Relaxed structures: LiCoPO4

One point defect at a time was put into LiCoPO4: O vacancy (3-fold site); P-on-Co antisite. The perfect cell has 42 atoms. Its lattice was held, and the atoms relaxed.

LiCoPO4 (C2/c), spin-polarized, relaxed in r2SCAN:
{"group": "C2/c", "cell": {"a": 5.446, "b": 8.13, "c": 6.178, "beta": 90.0}, "sites": [["Co", "4a", 0, 0, 0], ["Li", "4e", 0, 0.3282, 0.75], ["O", "8f", 0.0002, 0.2457, 0.0458], ["O", "8f", 0.2282, 0.4678, 0.2504], ["P", "4e", 0, 0.3513, 0.25]]}

LiCoPO4 (C2/c), spin-polarized, relaxed in PBEsol:
{"group": "C2/c", "cell": {"a": 5.443, "b": 8.098, "c": 6.159, "beta": 90.0}, "sites": [["Co", "4a", 0, 0, 0], ["Li", "4e", 0, 0.3271, 0.75], ["O", "8f", 0.0003, 0.2434, 0.0441], ["O", "8f", 0.2293, 0.4681, 0.2505], ["P", "4e", 0, 0.3504, 0.25]]}

LiCoPO4 (C2/c), spin-polarized, relaxed in r2SCAN+rVV10:
{"group": "C2/c", "cell": {"a": 5.426, "b": 8.104, "c": 6.156, "beta": 90.0}, "sites": [["Co", "4a", 0, 0, 0], ["Li", "4e", 0, 0.3277, 0.75], ["O", "8f", 0.0002, 0.2461, 0.455], ["O", "8f", 0.2288, 0.4689, 0.2496], ["P", "4e", 0, 0.3519, 0.25]]}

A neutral O vacancy (3-fold site) in LiCoPO4 (C2/c), 42-atom cell, spin-polarized, relaxed in r2SCAN (doubtful: the result may have an error that comes from the set-up or the analysis):
41
Lattice="2.7231 -4.065 6.1778 2.7231 4.065 6.1778 -5.4462 0 6.1778" pbc="T T T"
Co 0.051 -0.004 3.078
O -1.476 0.255 4.637
O 1.514 0.265 4.65
O -0.055 -2.001 5.92
Co -5.431 0.013 6.193
Co -0.02 0.005 6.191
O 2.718 -2.047 6.441
O 0.011 2.017 6.429
P -2.725 -1.358 7.599
P 2.726 -1.197 7.708
O -3.963 -0.321 7.698
O -1.469 -0.333 7.694
O 1.483 -0.256 7.728
Li -2.725 1.292 7.739
P 0 2.871 7.691
O 1.241 3.817 7.724
Li 0.008 -2.637 7.757
Li 2.713 1.417 7.751
O -0.022 1.998 8.943
O -2.724 -2.092 8.987
O 2.745 -2.067 8.964
Co -0.042 -0.008 9.251
O 0.011 -1.991 9.581
O -2.708 2.077 9.566
O 2.693 2.074 9.574
Li 0.025 2.69 10.722
O -1.227 -3.815 10.829
P 0.009 -2.852 10.842
Li -2.704 -1.386 10.783
Li 2.685 -1.39 10.79
O 1.422 0.292 10.838
O 3.921 0.255 10.828
P -2.705 1.229 10.835
P 2.692 1.212 10.832
O -1.429 0.314 10.865
O 0.008 -1.998 12.102
O -2.688 2.082 12.098
Co -0.001 0.059 12.41
O -1.482 -0.236 13.889
O 1.479 -0.236 13.872
Co -0.008 0.014 15.455

A neutral O vacancy (3-fold site) in LiCoPO4 (C2/c), 42-atom cell, spin-polarized, relaxed in PBEsol (doubtful: the result may have an error that comes from the set-up or the analysis):
41
Lattice="2.7214 -4.0489 6.1588 2.7214 4.0489 6.1588 -5.4427 0 6.1588" pbc="T T T"
Co 0.057 -0.009 3.055
O -1.47 0.255 4.639
O 1.506 0.262 4.61
O -0.021 -1.965 5.913
Co -5.418 0.009 6.161
Co -0.025 0.002 6.171
O 2.711 -2.06 6.411
O 0.008 1.984 6.41
P -2.716 -1.4 7.55
O -3.968 -0.363 7.644
Li 0.021 -2.611 7.744
P 2.711 -1.201 7.683
O -1.464 -0.364 7.664
O 1.455 -0.261 7.706
Li -2.72 1.267 7.696
Li 2.7 1.437 7.716
P 0.01 2.847 7.677
O 1.266 3.788 7.698
O 2.737 -2.077 8.945
O -0.015 1.965 8.935
O -2.722 -2.117 8.96
Co -0.047 -0.012 9.254
O -2.709 2.084 9.494
O 2.695 2.083 9.534
O 0.014 -1.961 9.56
Li -2.676 -1.387 10.749
Li 0.028 2.654 10.711
O -1.238 -3.802 10.787
P 0.005 -2.826 10.835
Li 2.652 -1.391 10.763
O 3.924 0.244 10.781
O -1.426 0.321 10.827
O 1.41 0.316 10.842
P -2.708 1.235 10.775
P 2.699 1.22 10.802
O -2.702 2.096 12.045
O -0.005 -1.967 12.094
Co -0.001 0.165 12.444
O -1.501 -0.215 13.846
O 1.502 -0.217 13.848
Co -0.001 0.005 15.351

A neutral O vacancy (3-fold site) in LiCoPO4 (C2/c), 42-atom cell, spin-polarized, relaxed in r2SCAN+rVV10 (doubtful: the result may have an error that comes from the set-up or the analysis):
41
Lattice="2.7128 -4.0521 6.1556 2.7128 4.0521 6.1556 -5.4257 0 6.1556" pbc="T T T"
Co 0.049 -0.005 3.066
O -1.466 0.248 4.621
O 1.503 0.256 4.633
O -0.056 -1.999 5.902
Co -0.016 0.005 6.167
O 2.707 -2.036 6.412
O 0.012 2.014 6.406
P -2.715 -1.352 7.566
Li 0.01 -2.624 7.729
P 2.716 -1.188 7.68
O -3.951 -0.315 7.666
O -1.461 -0.327 7.662
O 1.473 -0.246 7.7
Li -2.715 1.29 7.709
Li 2.702 1.417 7.721
P 0 2.867 7.668
O 1.241 3.813 7.699
O 2.734 -2.057 8.935
O -0.022 1.996 8.921
O -2.713 -2.083 8.954
Co -0.042 -0.007 9.218
O 0.01 -1.987 9.542
O -2.7 2.065 9.523
O 2.685 2.063 9.534
Li -2.687 -1.385 10.742
Li 0.025 2.671 10.704
O -1.226 -3.81 10.791
P 0.009 -2.846 10.804
Li 2.669 -1.391 10.752
O 3.912 0.244 10.788
O -1.422 0.304 10.825
O 1.415 0.28 10.798
P -2.696 1.221 10.793
P 2.683 1.202 10.791
O 0.008 -1.99 12.062
O -2.679 2.073 12.056
Co -2.701 -4.037 12.325
Co 0 0.069 12.367
O -1.475 -0.226 13.839
O 1.471 -0.225 13.825
Co -0.006 0.012 15.399

A neutral P-on-Co antisite in LiCoPO4 (C2/c), 42-atom cell, spin-polarized, relaxed in r2SCAN:
42
Lattice="2.7231 -4.065 6.1778 2.7231 4.065 6.1778 -5.4462 0 6.1778" pbc="T T T"
P 0.337 0.219 3.037
O 1.386 0.351 4.368
O -1.611 0.22 4.827
O -0.025 -2.032 5.833
Co -0.089 -0.066 6.193
O 2.695 -2.099 6.473
O -0.136 1.927 6.504
O 1.128 3.849 7.522
Li -2.34 1.602 7.635
Li 0.013 -2.676 7.695
P 2.752 -1.208 7.682
Li 2.577 1.355 7.704
P -0.039 2.874 7.707
P -2.712 -1.146 7.834
O 1.47 -0.365 7.782
O -1.485 -0.219 7.799
O -3.955 -0.069 7.951
O 2.904 -2.13 8.982
O 0.046 2.052 8.99
O -2.728 -2 9.072
Co 0.029 -0.004 9.313
O 2.775 1.877 9.467
O -2.631 2.101 9.502
O 0.044 -2.062 9.56
P -2.693 1.249 10.738
O -1.361 -3.743 10.827
O 3.906 0.118 10.821
O -1.556 0.224 10.811
O 1.433 0.231 10.836
P 2.72 1.136 10.768
Li 0.121 2.662 10.821
P -0.057 -2.871 10.857
Li -2.321 -1.581 10.883
Li 2.58 -1.396 10.931
O -2.857 1.986 12.041
O -0.131 -1.933 12.058
Co 5.349 -0.039 12.321
Co -0.007 0.079 12.371
O -0.172 2.152 12.727
O 1.407 -0.278 13.918
O -1.504 -0.24 13.885
Co -0.051 0.04 15.451

A neutral P-on-Co antisite in LiCoPO4 (C2/c), 42-atom cell, spin-polarized, relaxed in PBEsol:
42
Lattice="2.7214 -4.0489 6.1588 2.7214 4.0489 6.1588 -5.4427 0 6.1588" pbc="T T T"
P 0.303 0.17 3.039
O 1.392 0.317 4.376
O -1.594 0.207 4.795
O 0 -1.998 5.843
Co -0.105 -0.063 6.179
O 2.687 -2.105 6.449
O -0.113 1.899 6.454
O 1.171 3.809 7.503
Li -2.384 1.574 7.631
Li 0.026 -2.662 7.682
P 2.733 -1.21 7.668
Li 2.589 1.362 7.673
P -0.015 2.837 7.675
P -2.709 -1.146 7.806
O 1.444 -0.355 7.761
O -1.474 -0.207 7.773
O -3.968 -0.084 7.913
O 2.885 -2.113 8.974
O 0.054 2.006 8.962
O -2.725 -2.001 9.051
Co 0.029 -0.006 9.308
O 2.762 1.934 9.445
O 0.055 -2.026 9.531
O -2.631 2.086 9.454
P -2.691 1.241 10.702
P 2.717 1.161 10.745
O -1.355 -3.741 10.771
P -0.052 -2.854 10.828
Li -2.349 -1.562 10.848
O 3.908 0.137 10.758
O -1.53 0.225 10.797
O 1.417 0.262 10.83
Li 0.07 2.639 10.79
Li 2.581 -1.384 10.868
O -0.124 -1.926 12.044
O -2.851 2.005 12.003
Co 5.342 -0.027 12.232
Co -0.009 0.074 12.402
O -0.154 2.125 12.674
O -1.52 -0.218 13.835
O 1.438 -0.276 13.873
Co -0.038 0.035 15.344

A neutral P-on-Co antisite in LiCoPO4 (C2/c), 42-atom cell, spin-polarized, relaxed in r2SCAN+rVV10:
42
Lattice="2.7128 -4.0521 6.1556 2.7128 4.0521 6.1556 -5.4257 0 6.1556" pbc="T T T"
P 0.318 0.208 3.023
O 1.378 0.334 4.356
O -1.578 0.227 4.809
O -0.013 -2.026 5.819
Co -0.065 -0.063 6.174
O 2.682 -2.088 6.442
O -0.139 1.928 6.485
O 1.125 3.849 7.498
Li -2.329 1.588 7.609
Li 0.006 -2.655 7.668
P 2.74 -1.202 7.653
Li 2.572 1.355 7.672
P -0.041 2.875 7.688
P -2.705 -1.142 7.801
O 1.457 -0.357 7.756
O -1.48 -0.215 7.764
O -3.95 -0.07 7.909
O 2.888 -2.121 8.953
O -2.726 -1.992 9.043
O 0.044 2.053 8.97
Co 0.03 0.004 9.274
O 2.752 1.874 9.433
O 0.044 -2.053 9.523
O -2.624 2.084 9.459
P 2.709 1.131 10.734
P -2.684 1.235 10.696
O -1.331 -3.76 10.791
P -0.046 -2.864 10.819
Li -2.32 -1.572 10.842
O 3.897 0.113 10.769
O -1.543 0.212 10.765
O 1.426 0.223 10.815
Li 0.105 2.67 10.789
Li 2.573 -1.403 10.885
O -0.134 -1.928 12.021
O -2.846 1.972 11.998
Co 5.336 -0.04 12.272
Co -0.015 0.077 12.326
O -0.169 2.137 12.673
O -1.5 -0.229 13.829
O 1.396 -0.263 13.878
Co -0.044 0.037 15.402
